Relaxed point defects in In2ZnSnN4 (Pmn21)

Each is one defect in a periodic cell, named by the atoms that it adds and removes. Nearby atoms may have rearranged, and its site needn't be the most stable one. Unless it was free, the lattice is the bulk crystal's, which may come from another functional.

One N vacancy (In16N31Sn8Zn8, charge +1), loosely relaxed in r2SCAN:
63
Lattice="6.9153 5.9987 -5.598 6.9153 -5.9987 -5.598 -6.9153 5.9987 -5.598" pbc="T T T"
N 6.915 5.05 -14.729
In 5.182 4.014 -13.985
In 8.648 4.015 -13.986
N 3.492 0.936 -11.915
N 10.339 0.936 -11.915
N 6.916 0.951 -11.949
N 3.504 6.94 -11.915
N 1.735 4.061 -11.827
N 5.219 4.1 -11.811
N 8.613 4.1 -11.812
N 1.742 10.048 -11.828
In 1.754 1.992 -11.226
In 5.211 2.012 -11.191
In 8.62 2.013 -11.192
Sn 0 5.025 -11.193
Zn 3.462 5.007 -11.192
Sn 6.916 5.143 -11.173
In 1.743 7.982 -11.196
N 3.455 -0.949 -9.145
N 6.915 -0.934 -9.117
N 10.375 -0.949 -9.145
N 0 5.058 -9.12
N 3.45 5.05 -9.142
N 6.915 5.061 -9.099
N -1.733 1.945 -9.025
N 1.733 1.946 -9.024
N 5.18 1.945 -9.02
N 8.65 1.945 -9.02
N -1.73 7.95 -9.025
N 1.73 7.95 -9.025
Zn -0.001 1.01 -8.761
In 5.186 -1.985 -8.405
In 8.644 -1.985 -8.404
Sn 3.462 0.964 -8.394
Zn 6.915 0.993 -8.392
Sn 10.368 0.964 -8.395
In -1.728 4.02 -8.395
In 1.728 4.02 -8.395
In 5.179 4.014 -8.404
In 8.652 4.013 -8.403
Sn -3.446 6.966 -8.395
Zn 0 6.991 -8.406
Sn 3.446 6.966 -8.395
N 6.915 -5.055 -6.302
N 3.412 0.942 -6.316
N 6.915 0.95 -6.338
N 5.182 -1.938 -6.23
N -1.699 4.014 -6.218
N 1.701 4.015 -6.218
N 5.174 4.049 -6.23
In 5.161 -4.007 -5.628
Zn 3.455 -0.992 -5.594
In -1.677 1.954 -5.572
In 1.678 1.954 -5.572
In 5.173 1.983 -5.597
Zn -3.448 4.995 -5.595
Sn 0 5.04 -5.586
Zn 3.448 4.995 -5.595
Sn 6.916 4.997 -5.62
N 3.465 -0.949 -3.544
N -1.722 1.931 -3.408
N 1.722 1.932 -3.408
Zn 0 0.978 -2.753

One N vacancy (In16N31Sn8Zn8, charge -1), loosely relaxed in r2SCAN:
63
Lattice="6.9153 5.9987 -5.598 6.9153 -5.9987 -5.598 -6.9153 5.9987 -5.598" pbc="T T T"
N 6.915 5.038 -14.73
In 5.17 4.032 -13.991
In 8.661 4.032 -13.992
Sn 3.476 6.988 -13.992
N 3.461 0.932 -11.928
N 10.37 0.929 -11.928
N 6.916 0.956 -11.932
N 1.73 4.049 -11.879
N 3.462 6.929 -11.922
N 5.182 4.053 -11.818
N 8.647 4.053 -11.819
N 1.732 10.054 -11.834
In 1.727 1.998 -11.22
In 5.172 1.984 -11.178
In 8.659 1.985 -11.178
Zn 3.424 4.993 -11.205
Sn 6.915 5.019 -11.191
In 1.716 7.976 -11.234
Sn -0.007 5.015 -11.143
N 3.447 -0.93 -9.155
N 6.915 -0.939 -9.15
N 10.383 -0.93 -9.15
N 3.356 5.018 -9.135
N 6.916 5.04 -9.115
N 5.179 1.945 -9.016
N 8.651 1.944 -9.016
N -1.715 1.951 -9.046
N 1.716 1.952 -9.044
N -1.717 7.943 -9.042
N 1.718 7.943 -9.044
In 5.184 -1.991 -8.433
In 8.645 -1.99 -8.43
Zn 0.001 0.978 -8.418
Sn 3.44 0.988 -8.395
Zn 6.915 0.974 -8.417
In -1.543 4.034 -8.392
In 1.546 4.033 -8.383
In 5.142 4.016 -8.404
In 8.69 4.015 -8.404
Sn 3.443 6.949 -8.398
Sn -3.442 6.95 -8.397
Zn 0.001 7.237 -8.303
N 0.001 0.928 -6.362
N 6.916 0.941 -6.38
N 6.916 -5.062 -6.35
N 5.178 -1.954 -6.286
N 3.456 0.929 -6.324
N -1.745 4.046 -6.203
N 1.749 4.044 -6.196
N 5.185 4.055 -6.235
In 5.188 -4.002 -5.624
Zn 3.489 -1.006 -5.609
In -1.723 1.973 -5.607
In 1.725 1.972 -5.605
In 5.2 1.977 -5.634
Zn -3.461 5.006 -5.604
Sn 0.001 5.01 -5.618
Zn 3.464 5.005 -5.6
Sn 6.917 5.019 -5.609
N 3.559 -0.979 -3.539
N -1.741 1.912 -3.437
N 1.741 1.913 -3.434
Zn 0 0.98 -2.799

One Zn vacancy (In16N32Sn8Zn7, charge -2), relaxed in r2SCAN:
63
Lattice="6.9153 5.9987 -5.598 6.9153 -5.9987 -5.598 -6.9153 5.9987 -5.598" pbc="T T T"
N 6.917 4.86 -14.79
In 5.191 4.032 -13.992
In 8.644 4.034 -13.992
N 3.455 0.939 -11.927
N 6.918 0.946 -11.945
N 10.38 0.939 -11.927
N 3.439 6.938 -11.92
N 1.745 10.051 -11.857
N 5.184 4.047 -11.814
N 8.652 4.048 -11.814
N 1.718 4.056 -11.836
In 1.714 1.976 -11.163
In 5.184 1.982 -11.193
In 8.651 1.983 -11.193
Sn 0.002 5.027 -11.189
Zn 3.45 5.01 -11.199
Sn 6.918 5.046 -11.199
In 1.731 8.002 -11.18
Sn 0.003 11.01 -11.194
N 3.473 5.077 -9.151
N 3.47 -0.942 -9.145
N 6.917 -0.946 -9.123
N 10.363 -0.942 -9.143
N -1.909 2.054 -9.076
N 1.912 2.055 -9.077
N 6.917 5.034 -9.111
N 0.002 5.074 -9.118
N 5.236 1.921 -9.026
N 8.598 1.921 -9.027
N -1.748 7.936 -9.013
N 1.75 7.937 -9.013
In 5.184 -1.99 -8.404
In 8.648 -1.991 -8.403
Sn 3.473 0.987 -8.402
Zn 6.918 0.979 -8.382
Sn 10.359 0.988 -8.401
In -1.738 4.019 -8.401
In 1.741 4.019 -8.4
In 5.18 3.992 -8.42
In 8.655 3.993 -8.421
Zn 0.001 7.005 -8.401
Sn 3.477 6.98 -8.395
N 6.917 -5.064 -6.366
N 3.48 0.94 -6.323
N 6.918 0.952 -6.325
N 5.176 4.051 -6.258
N 5.2 -1.943 -6.238
N 0.002 0.946 -6.241
N -1.729 4.067 -6.224
N 1.733 4.068 -6.222
In 5.205 -4.023 -5.565
Zn 3.469 -0.987 -5.601
In -1.71 1.973 -5.64
In 1.713 1.973 -5.641
In 5.189 2.003 -5.582
Zn -3.46 5.012 -5.601
Sn 0.002 5.025 -5.597
Zn 3.466 5.012 -5.6
N 3.445 -0.921 -3.554
N -1.727 1.955 -3.438
N 1.729 1.955 -3.439
Zn 0.002 0.979 -2.824
Sn 3.441 0.981 -2.797

One Zn vacancy (In16N32Sn8Zn7, charge -1, atomic moments summing to 0.7 μB), relaxed in r2SCAN:
63
Lattice="6.9153 5.9987 -5.598 6.9153 -5.9987 -5.598 -6.9153 5.9987 -5.598" pbc="T T T"
N 6.917 4.909 -14.778
In 5.205 4.032 -13.993
In 8.629 4.032 -13.993
N 3.459 0.934 -11.923
N 6.917 0.94 -11.945
N 10.376 0.934 -11.923
N 3.441 6.937 -11.91
N 1.744 10.052 -11.855
N 1.723 4.055 -11.832
N 5.185 4.05 -11.816
N 8.651 4.05 -11.816
In 1.716 1.972 -11.202
In 5.189 1.985 -11.208
In 8.645 1.986 -11.208
Sn 0.003 5.03 -11.193
Zn 3.455 5.006 -11.198
Sn 6.918 5.055 -11.211
In 1.728 8.004 -11.175
Sn 0.002 11.003 -11.186
N 3.475 5.068 -9.153
N 3.468 -0.953 -9.144
N 10.366 -0.953 -9.144
N 6.917 -0.944 -9.115
N -1.967 2.085 -9.103
N 1.966 2.083 -9.102
N 6.917 5.039 -9.122
N 0.001 5.072 -9.118
N 5.226 1.926 -9.032
N 8.607 1.926 -9.032
N -1.743 7.936 -9.011
N 1.746 7.936 -9.01
In 5.185 -2 -8.403
In 8.648 -2 -8.403
Sn 3.494 0.951 -8.377
Zn 6.917 0.972 -8.38
Sn 10.34 0.952 -8.378
In 5.187 4.002 -8.417
In 8.646 4.003 -8.417
In -1.738 4.051 -8.383
In 1.74 4.05 -8.383
Zn 0.001 7.006 -8.4
Sn 3.471 6.977 -8.397
N 6.917 -5.067 -6.362
N 3.478 0.938 -6.312
N 0.002 0.955 -6.276
N 6.918 0.953 -6.331
N 5.177 4.053 -6.257
N 5.198 -1.944 -6.234
N -1.729 4.063 -6.216
N 1.734 4.064 -6.216
In 5.203 -4.026 -5.602
Zn 3.466 -0.992 -5.6
In -1.706 1.971 -5.629
In 1.71 1.972 -5.629
In 5.193 2.005 -5.577
Zn -3.463 5.006 -5.6
Sn 0.002 5.024 -5.59
Zn 3.469 5.007 -5.6
N 3.443 -0.93 -3.554
N -1.725 1.944 -3.431
N 1.728 1.944 -3.432
Zn 0.002 0.973 -2.825
Sn 3.447 0.979 -2.798

One Sn vacancy (In16N32Sn7Zn8, charge -4), loosely relaxed in r2SCAN:
63
Lattice="6.9153 5.9987 -5.598 6.9153 -5.9987 -5.598 -6.9153 5.9987 -5.598" pbc="T T T"
N 6.918 5.046 -14.707
In 5.155 4.016 -14.007
In 8.682 4.016 -14.007
Sn 3.481 6.972 -13.99
N 3.473 0.887 -11.926
N 10.364 0.886 -11.925
N 6.918 1.097 -11.87
N 1.926 3.965 -11.859
N 3.489 6.936 -11.922
N 5.219 4.082 -11.845
N 8.617 4.082 -11.846
N 1.744 10.04 -11.784
In 1.717 2.016 -11.249
In 5.146 2.022 -11.199
In 8.69 2.022 -11.2
Zn 3.45 4.99 -11.231
Sn 6.919 5.032 -11.188
In 1.664 7.868 -11.234
Sn 0.002 10.99 -11.184
N 6.918 -0.938 -9.337
N 3.5 5.065 -9.163
N 3.476 -0.933 -9.143
N 10.359 -0.935 -9.142
N -1.708 1.919 -9.055
N 1.714 1.92 -9.055
N 5.13 1.967 -9.05
N 8.705 1.967 -9.051
N 6.918 5.034 -9.109
N -1.746 7.952 -9.045
N 1.752 7.953 -9.044
Zn 6.918 0.94 -8.471
In -1.737 4.014 -8.496
In 1.74 4.016 -8.497
Zn 0.003 0.991 -8.392
Sn 3.44 0.974 -8.39
Sn 3.472 6.977 -8.391
Zn 0.003 7.074 -8.358
In 5.271 -1.92 -8.33
In 8.564 -1.918 -8.327
In 5.183 3.997 -8.349
In 8.653 3.997 -8.348
N 0.002 5.11 -8.291
N 6.919 1.091 -6.531
N 6.919 -5.101 -6.348
N 4.992 -2.036 -6.265
N 3.432 0.937 -6.323
N 0.003 0.956 -6.33
N -1.816 4.004 -6.256
N 1.821 4.004 -6.257
N 5.176 4.041 -6.186
Sn 0.003 5.031 -5.945
In 5.204 -3.982 -5.651
Zn 3.471 -1.01 -5.633
In 5.258 1.87 -5.637
In -1.733 2.008 -5.577
In 1.739 2.008 -5.576
Zn -3.444 4.982 -5.583
Zn 3.449 4.98 -5.583
N 3.419 -0.933 -3.565
N -1.713 1.946 -3.418
N 1.719 1.948 -3.417
Zn 0.004 0.981 -2.798
Sn 3.448 0.979 -2.795

One Sn vacancy (In16N32Sn7Zn8, charge -3, atomic moments summing to 0.7 μB), loosely relaxed in r2SCAN:
63
Lattice="6.9153 5.9987 -5.598 6.9153 -5.9987 -5.598 -6.9153 5.9987 -5.598" pbc="T T T"
N 6.918 5.041 -14.703
In 5.157 4.012 -13.99
In 8.679 4.012 -13.989
Sn 3.491 6.962 -13.998
N 3.45 0.896 -11.913
N 10.385 0.895 -11.914
N 6.918 1.093 -11.859
N 1.901 4.007 -11.879
N 3.493 6.928 -11.929
N 5.212 4.071 -11.83
N 8.624 4.071 -11.83
N 1.719 10.019 -11.799
In 1.704 2.051 -11.253
In 5.146 2.011 -11.187
In 8.69 2.011 -11.188
Zn 3.449 4.99 -11.229
Sn 6.918 5.025 -11.191
In 1.733 7.893 -11.204
Sn 0.003 11.013 -11.175
N 6.918 -0.954 -9.339
N 3.465 -0.941 -9.15
N 10.371 -0.943 -9.15
N 3.49 5.068 -9.164
N -1.711 1.925 -9.062
N 1.716 1.925 -9.063
N 6.918 5.038 -9.111
N 5.147 1.957 -9.021
N 8.689 1.957 -9.022
N -1.742 7.945 -9.036
N 1.748 7.946 -9.036
Zn 6.918 0.911 -8.514
In -1.737 4.01 -8.48
In 1.743 4.011 -8.481
In 5.259 -1.938 -8.359
In 8.577 -1.938 -8.358
Zn 0.003 0.992 -8.4
Sn 3.43 0.964 -8.399
In 5.177 4.011 -8.371
In 8.658 4.011 -8.371
Sn -3.472 6.976 -8.381
Sn 3.477 6.976 -8.382
N 0.003 5.106 -8.287
Zn 0.003 7.068 -8.345
N 6.919 1.145 -6.549
N 6.918 -5.088 -6.351
N 5.014 -1.996 -6.284
N 0.003 0.946 -6.34
N 3.429 0.93 -6.33
N -1.821 4.003 -6.246
N 1.827 4.002 -6.246
N 5.202 4.02 -6.201
Sn 0.003 5.028 -5.95
In 5.215 -3.95 -5.655
Zn 3.471 -1.009 -5.63
In 5.19 1.894 -5.606
In -1.724 2 -5.582
In 1.73 2 -5.581
Zn -3.456 4.975 -5.588
Zn 3.461 4.975 -5.588
N 3.431 -0.931 -3.565
N -1.715 1.939 -3.423
N 1.72 1.939 -3.423
Zn 0.003 0.982 -2.802

One In vacancy (In15N32Sn8Zn8, charge -3), loosely relaxed in r2SCAN:
63
Lattice="6.9153 5.9987 -5.598 6.9153 -5.9987 -5.598 -6.9153 5.9987 -5.598" pbc="T T T"
N 6.91 5.051 -14.738
In 5.177 4.01 -14.018
In 8.644 4.022 -14.016
N 3.505 0.848 -11.957
N 6.911 0.978 -11.927
N 10.386 0.98 -11.901
N 3.471 6.985 -11.931
N 5.188 4.056 -11.844
N 8.646 4.058 -11.842
N 1.766 4.195 -11.845
N 1.731 10.023 -11.814
In 5.084 1.976 -11.238
In 8.643 1.995 -11.199
Zn 3.448 5.02 -11.222
Sn 6.907 5.002 -11.186
In 1.715 7.966 -11.196
N 3.463 -0.957 -9.161
N 3.489 5.084 -9.153
N 6.924 -0.944 -9.121
N 10.36 -0.949 -9.147
N 5.178 1.946 -9.053
N 6.92 5.019 -9.124
N -0.011 5.085 -9.145
N -1.744 1.948 -9.034
N 8.637 1.938 -9.028
N -1.747 7.941 -9.018
N 1.731 7.937 -9.017
N 1.686 1.948 -8.513
In 1.738 4.018 -8.489
In 5.19 -1.975 -8.395
Zn -0.025 0.977 -8.401
Sn 3.438 0.979 -8.424
Zn 6.897 0.982 -8.4
Sn 10.368 0.965 -8.403
In -1.727 4.027 -8.406
In 5.182 4.004 -8.375
In 8.657 4.004 -8.382
Zn -0.026 6.99 -8.381
Sn 3.474 6.985 -8.369
In 8.642 -2.06 -8.338
N 6.896 0.973 -6.352
N -0.05 0.9 -6.318
N 3.523 0.88 -6.328
N 1.745 4.138 -6.262
N 5.201 -1.949 -6.227
N -1.683 4.04 -6.234
N 5.189 4.038 -6.21
In 1.743 2 -5.819
In 5.304 -4.027 -5.617
Zn 3.481 -0.998 -5.592
Sn 6.956 -0.981 -5.633
In -1.715 1.994 -5.591
In 5.178 1.978 -5.578
Zn -3.459 5.033 -5.626
Sn 0.021 5.049 -5.596
Zn 3.469 5.028 -5.602
Sn 6.943 5.087 -5.629
N 3.448 -0.958 -3.555
N 1.73 1.938 -3.577
N -1.736 1.961 -3.433
Zn 0.043 0.994 -2.813
Sn 3.401 0.979 -2.763
N -0.045 0.899 -0.848

One In vacancy (In15N32Sn8Zn8, charge -2, atomic moments summing to 0.7 μB), loosely relaxed in r2SCAN:
63
Lattice="6.9153 5.9987 -5.598 6.9153 -5.9987 -5.598 -6.9153 5.9987 -5.598" pbc="T T T"
N 6.913 5.051 -14.734
In 5.173 4.02 -14.008
In 8.647 4.021 -14.003
N 6.887 0.981 -11.931
N 10.405 0.978 -11.901
N 3.474 6.983 -11.929
N 5.183 4.061 -11.837
N 8.645 4.059 -11.832
N 1.769 4.164 -11.842
N 1.735 10.016 -11.817
In 5.091 2.003 -11.217
In 8.641 1.994 -11.203
Sn 0.054 5.018 -11.232
Zn 3.441 5.02 -11.221
Sn 6.907 5.009 -11.18
In 1.719 7.955 -11.192
Sn 0.034 11.039 -11.21
N 3.461 -0.955 -9.157
N 3.488 5.084 -9.154
N 6.92 -0.937 -9.122
N 10.363 -0.947 -9.148
N 6.92 5.025 -9.115
N -0.007 5.088 -9.147
N -1.738 1.946 -9.034
N 5.174 1.946 -9.047
N 8.639 1.935 -9.034
N -1.75 7.945 -9.007
N 1.731 7.939 -9.012
N 1.689 1.944 -8.516
In 1.738 4.018 -8.492
In 5.193 -1.97 -8.392
Zn -0.025 0.976 -8.395
Sn 3.442 0.974 -8.406
Zn 6.9 0.987 -8.398
Sn 10.368 0.966 -8.399
In -1.716 4.023 -8.412
In 5.178 4.006 -8.38
In 8.655 3.995 -8.388
Zn -0.023 6.99 -8.387
Sn 3.473 6.983 -8.376
In 8.639 -2.037 -8.341
N -3.389 6.809 -6.391
N -0.055 0.907 -6.314
N 3.523 0.888 -6.312
N 6.898 0.974 -6.35
N 1.742 4.145 -6.265
N 5.207 -1.944 -6.225
N -1.695 4.057 -6.236
N 5.189 4.052 -6.209
In 1.737 2.007 -5.833
In 5.296 -4.002 -5.604
Zn 3.482 -0.999 -5.592
In -1.721 1.998 -5.588
In 5.186 1.98 -5.577
Zn -3.463 4.994 -5.611
Sn 0.02 5.049 -5.592
Zn 3.462 5.031 -5.597
N 3.451 -0.963 -3.55
N 1.719 1.951 -3.579
N -1.731 1.962 -3.424
Zn 0.045 1.002 -2.849
Sn 3.391 0.982 -2.83
N -0.06 0.87 -0.874

One interstitial N atom (In16N33Sn8Zn8, charge +1, atomic moments summing to 1.5 μB), loosely relaxed in r2SCAN:
65
Lattice="6.9153 5.9987 -5.598 6.9153 -5.9987 -5.598 -6.9153 5.9987 -5.598" pbc="T T T"
N 6.923 5.042 -14.701
In 5.199 4.008 -13.95
In 8.656 4.002 -13.981
Sn 3.467 6.955 -13.968
N 1.306 4.187 -12.139
N 3.534 0.848 -11.919
N 6.932 0.964 -11.945
N 10.394 0.962 -11.876
N 3.472 6.924 -11.893
N 5.288 4.042 -11.792
N 8.67 4.032 -11.815
N 1.731 10.03 -11.786
N 2.308 3.759 -11.418
In 5.204 1.98 -11.179
In 8.654 1.98 -11.161
In 1.733 7.956 -11.167
Sn -0.011 10.985 -11.168
Sn 6.99 5.013 -11.15
Zn 3.766 5.12 -11.058
In 1.796 1.646 -11.039
N 6.875 -0.904 -9.177
N 3.461 -0.951 -9.132
N 10.409 -0.95 -9.143
N -0.003 5.052 -9.107
N 3.506 5.083 -9.067
N 6.951 5.051 -9.082
N -1.714 1.918 -8.999
N 5.188 1.946 -9.012
N 8.658 1.93 -8.988
N -1.722 7.943 -8.993
N 1.746 7.931 -9.005
N 1.742 1.891 -8.92
In 8.628 -1.989 -8.695
In 5.192 -1.994 -8.407
Zn -0.013 0.95 -8.35
Zn 6.92 0.996 -8.397
In -1.737 3.977 -8.372
In 1.763 4.004 -8.433
In 5.222 4.004 -8.373
In 8.67 3.997 -8.354
Sn -3.446 6.958 -8.388
Zn 0.018 7.004 -8.377
Sn 3.506 0.943 -8.331
Sn 3.477 6.997 -8.339
N 6.937 -5.076 -6.317
N 0 0.917 -6.317
N 3.481 0.925 -6.27
N 6.866 1.021 -6.339
N 5.096 -1.959 -6.232
N -1.724 4.014 -6.22
N 1.728 4.062 -6.227
N 5.172 4.082 -6.217
In 5.218 -4.016 -5.565
Zn 3.41 -1.005 -5.565
In -1.702 1.97 -5.564
In 1.724 1.971 -5.643
In 5.148 2.059 -5.554
Zn -3.429 4.938 -5.577
Sn -0.023 5.042 -5.649
Zn 3.466 5.041 -5.613
Sn 6.639 -0.829 -5.536
N 3.471 -0.96 -3.527
N 1.741 1.914 -3.45
N -1.701 1.935 -3.394
Zn 0.025 0.98 -2.774

One interstitial N atom (In16N33Sn8Zn8, charge +3), loosely relaxed in r2SCAN:
65
Lattice="6.9153 5.9987 -5.598 6.9153 -5.9987 -5.598 -6.9153 5.9987 -5.598" pbc="T T T"
N 6.805 4.871 -14.584
In 5.041 3.904 -13.944
In 8.626 3.965 -13.947
N 6.959 0.941 -11.999
N 1.736 4.277 -11.998
N 10.427 0.947 -11.925
N 3.415 6.977 -11.896
N 5.131 4.024 -11.785
N 8.641 4.032 -11.803
N 1.679 10.114 -11.808
In 2.074 2.264 -11.738
In 5.256 1.949 -11.204
In 8.652 1.964 -11.189
Sn 6.894 4.96 -11.206
Zn 3.462 5.079 -11.193
In 1.687 8 -11.183
Sn -0.033 10.92 -11.018
N 0.394 1.182 -10.866
N 0.821 1.38 -9.63
N 1.958 2.089 -9.483
N 3.391 -0.945 -9.16
N 6.826 -0.902 -9.189
N 10.361 -0.928 -9.187
N -0.034 5.025 -9.154
N 3.453 5.064 -9.156
N 6.902 5.065 -9.127
N -1.723 7.904 -9.102
N 8.56 1.946 -9.027
N 5.176 1.967 -9.038
N 1.738 7.926 -9.028
N -1.876 1.922 -8.947
In 8.583 -1.883 -8.566
In 5.153 -1.984 -8.427
Sn 3.542 0.934 -8.399
Zn 6.884 0.992 -8.402
Sn 10.241 0.957 -8.356
In -1.763 3.993 -8.39
In 5.175 4.036 -8.417
In 8.609 4.004 -8.391
In 1.721 4.133 -8.395
Zn 0.002 6.986 -8.438
Sn 3.463 6.98 -8.398
Zn -0.418 0.73 -8.202
N 6.883 0.977 -6.365
N -3.334 6.878 -6.449
N 5.2 -1.958 -6.26
N -0.043 0.92 -6.271
N 3.438 0.947 -6.347
N 1.709 4.044 -6.245
N -1.773 4.069 -6.238
N 5.18 4.131 -6.248
Sn -0.046 5.035 -5.651
Zn 3.44 -1.017 -5.635
Sn 6.896 -0.938 -5.629
In -1.785 2.023 -5.62
In 1.709 1.984 -5.63
In 5.178 2.026 -5.648
Zn -3.491 5.023 -5.612
Zn 3.45 5.033 -5.616
In 5.087 -3.931 -5.474
N 3.426 -1.025 -3.607
N 1.745 1.95 -3.365
N -1.729 1.951 -3.428
Zn -0.006 1.015 -3.223
Sn 3.523 0.879 -2.921

One interstitial N atom (In16N33Sn8Zn8, charge -1), loosely relaxed in r2SCAN:
65
Lattice="6.9153 5.9987 -5.598 6.9153 -5.9987 -5.598 -6.9153 5.9987 -5.598" pbc="T T T"
N 6.911 5.048 -14.743
In 5.173 4.034 -13.994
In 8.667 4.064 -14.002
N 3.45 0.93 -11.974
N 6.912 0.972 -11.946
N 10.398 0.971 -11.928
N 1.754 4.109 -11.908
N 3.461 6.955 -11.924
N 5.185 4.055 -11.825
N 8.657 4.066 -11.834
N 1.743 10.053 -11.826
In 1.711 2.039 -11.279
In 5.15 1.984 -11.182
In 8.652 1.995 -11.215
Sn 0.035 5.034 -11.194
Zn 3.46 5.024 -11.201
Sn 6.92 5.01 -11.188
In 1.74 7.994 -11.177
N 3.519 -0.984 -9.16
N 10.379 -0.927 -9.174
N 0.949 2.283 -9.234
N 2.519 2.279 -9.225
N 3.474 5.155 -9.164
N 6.94 -0.937 -9.143
N 8.642 1.961 -9.051
N 6.908 5.032 -9.126
N -0.038 5.225 -9.14
N 5.365 1.932 -9.026
N -1.843 1.957 -9.03
N -1.744 7.988 -9.033
N 1.75 7.997 -9.011
In 8.667 -2.003 -8.465
In 5.244 -2.013 -8.396
Sn 3.684 0.913 -8.363
Zn -0.156 0.951 -8.389
Zn 7.001 0.981 -8.392
Sn 10.323 0.977 -8.395
In -1.669 4.012 -8.437
In 5.133 3.996 -8.433
In 8.654 4.015 -8.401
In 1.708 4.158 -8.407
Sn 3.496 7.039 -8.398
Zn -0.008 7.083 -8.391
N 6.915 -5.082 -6.428
N 0.002 0.919 -6.354
N 6.944 0.956 -6.351
N 3.514 0.901 -6.292
N -1.706 4.065 -6.259
N 5.188 4.054 -6.25
N 5.227 -1.955 -6.228
N 1.741 4.077 -6.239
In 1.751 1.981 -5.687
In 5.249 -4.025 -5.574
Zn 3.487 -1.021 -5.588
In -1.713 1.999 -5.635
In 5.225 1.999 -5.594
Zn -3.441 5.023 -5.624
Sn 0.005 5.048 -5.613
Zn 3.478 5.033 -5.626
Sn 6.922 5.032 -5.627
N 3.473 -0.965 -3.551
N 1.742 1.928 -3.497
N -1.682 1.957 -3.47
Zn 0.015 0.965 -2.854
Sn 3.469 0.962 -2.84

One interstitial N atom (In16N33Sn8Zn8, charge -3), relaxed in r2SCAN:
65
Lattice="6.9153 5.9987 -5.598 6.9153 -5.9987 -5.598 -6.9153 5.9987 -5.598" pbc="T T T"
N 6.915 5.086 -14.753
In 5.151 4.106 -14.005
In 8.68 4.106 -14.005
N 3.41 0.962 -11.911
N 6.916 1.026 -11.865
N 10.423 0.962 -11.912
N 1.821 4.088 -11.94
N 5.195 4.079 -11.832
N 8.638 4.08 -11.831
N 3.403 6.92 -11.847
N 1.738 10.002 -11.816
In 5.143 2.009 -11.187
In 8.689 2.009 -11.187
Zn 3.445 4.993 -11.187
Sn 6.916 5.039 -11.197
In 1.629 2.029 -11.093
Sn 0.002 4.877 -11.095
In 1.672 7.935 -11.134
N 0.002 3.062 -10.028
N 3.525 -0.975 -9.197
N 6.916 -0.969 -9.183
N 10.306 -0.975 -9.197
N 3.425 5.03 -9.128
N 6.916 4.999 -9.131
N 5.256 1.936 -9.022
N 8.575 1.936 -9.022
N 0 5.457 -9.015
N -1.781 8.042 -8.974
N 1.781 8.042 -8.974
N -1.938 1.813 -8.876
N 1.937 1.813 -8.875
Zn 0 1.092 -8.49
In -1.581 3.972 -8.53
In 1.582 3.973 -8.53
In 5.212 -2.058 -8.444
In 8.62 -2.058 -8.444
Zn 6.915 0.934 -8.376
In 5.154 3.991 -8.39
In 8.677 3.991 -8.39
Sn -3.464 6.963 -8.389
Sn 3.464 6.963 -8.389
Sn 3.614 0.892 -8.324
Sn 10.217 0.892 -8.325
Zn 0 7.22 -8.296
N 0.001 0.944 -6.38
N 5.097 -1.912 -6.342
N 6.916 0.858 -6.334
N -1.71 4.066 -6.302
N 1.712 4.066 -6.302
N 3.516 0.921 -6.249
N 5.179 4.003 -6.219
In -1.746 1.994 -5.694
In 1.748 1.994 -5.696
Sn 0.001 5.054 -5.661
Zn 3.473 -1.006 -5.589
Zn -3.44 5.016 -5.641
Zn 3.442 5.016 -5.642
Sn 6.916 4.999 -5.635
In 5.288 -3.97 -5.493
In 5.245 1.937 -5.535
N 3.491 -0.968 -3.529
N -1.721 1.884 -3.509
N 1.722 1.884 -3.51
Zn 0.001 0.943 -2.846
N 0.001 0.855 -0.842

One interstitial N atom (In16N33Sn8Zn8, charge +2, atomic moments summing to 0.7 μB), loosely relaxed in r2SCAN:
65
Lattice="6.9153 5.9987 -5.598 6.9153 -5.9987 -5.598 -6.9153 5.9987 -5.598" pbc="T T T"
N 6.922 5.044 -14.704
In 5.202 4.005 -13.956
In 8.655 4.002 -13.987
Sn 3.462 6.961 -13.968
N 1.409 4.212 -12.101
N 3.522 0.88 -11.921
N 6.921 0.976 -11.944
N 10.386 0.953 -11.884
N 3.482 6.94 -11.89
N 8.667 4.027 -11.821
N 5.271 4.057 -11.791
N 1.728 10.039 -11.79
N 2.281 3.797 -11.386
In 5.203 1.992 -11.167
In 8.652 1.979 -11.162
Sn 6.997 5.019 -11.152
In 1.74 7.971 -11.162
Sn -0.029 10.966 -11.171
In 1.775 1.522 -11.001
Zn 3.863 5.205 -11.037
N 6.887 -0.916 -9.17
N 3.464 -0.951 -9.137
N 10.416 -0.942 -9.142
N -0.011 5.049 -9.087
N 3.495 5.079 -9.094
N 6.942 5.052 -9.088
N -1.715 1.913 -8.997
N 5.198 1.941 -9.006
N 8.656 1.933 -8.99
N -1.725 7.943 -9.002
N 1.74 7.931 -9.004
N 1.749 1.899 -8.932
In 8.648 -2.003 -8.789
In 5.193 -1.997 -8.413
Zn 6.932 0.992 -8.405
In -1.751 3.964 -8.365
In 1.757 4.008 -8.412
In 5.221 3.997 -8.384
In 8.66 3.998 -8.359
Sn -3.445 6.953 -8.398
Zn 0.012 7.02 -8.368
Zn -0.021 0.947 -8.346
Sn 3.521 0.938 -8.33
Sn 3.47 6.998 -8.344
N 6.918 -5.09 -6.321
N 0.001 0.921 -6.323
N 3.483 0.91 -6.275
N 6.886 1.005 -6.339
N 5.116 -1.977 -6.235
N -1.728 4.03 -6.219
N 1.723 4.058 -6.212
N 5.161 4.068 -6.23
In 5.203 -4.032 -5.558
Zn 3.397 -1.02 -5.567
In -1.687 1.994 -5.561
In 1.729 1.955 -5.649
In 5.145 2.054 -5.564
Zn -3.426 4.937 -5.58
Zn 3.467 5.043 -5.625
Sn -0.029 5.059 -5.647
Sn 6.579 -0.801 -5.49
N 3.469 -0.964 -3.529
N -1.705 1.933 -3.394
N 1.734 1.904 -3.445
Zn 0.015 0.973 -2.78
